Relaxed crystal structures

LiBeAs (F-43m), relaxed in HSE06:
{"group": "F-43m", "cell": {"a": 5.43}, "sites": [["Li", "4b", 0.5, 0.5, 0.5], ["Be", "4c", 0.25, 0.25, 0.25], ["As", "4a", 0, 0, 0]]}

LiBeAs (F-43m), relaxed in HSE06:
{"group": "F-43m", "cell": {"a": 5.547}, "sites": [["Li", "4b", 0.5, 0.5, 0.5], ["Be", "4a", 0, 0, 0], ["As", "4c", 0.25, 0.25, 0.25]]}

LiCaSb (F-43m), relaxed in HSE06:
{"group": "F-43m", "cell": {"a": 6.671}, "sites": [["Ca", "4b", 0.5, 0.5, 0.5], ["Li", "4c", 0.25, 0.25, 0.25], ["Sb", "4a", 0, 0, 0]]}
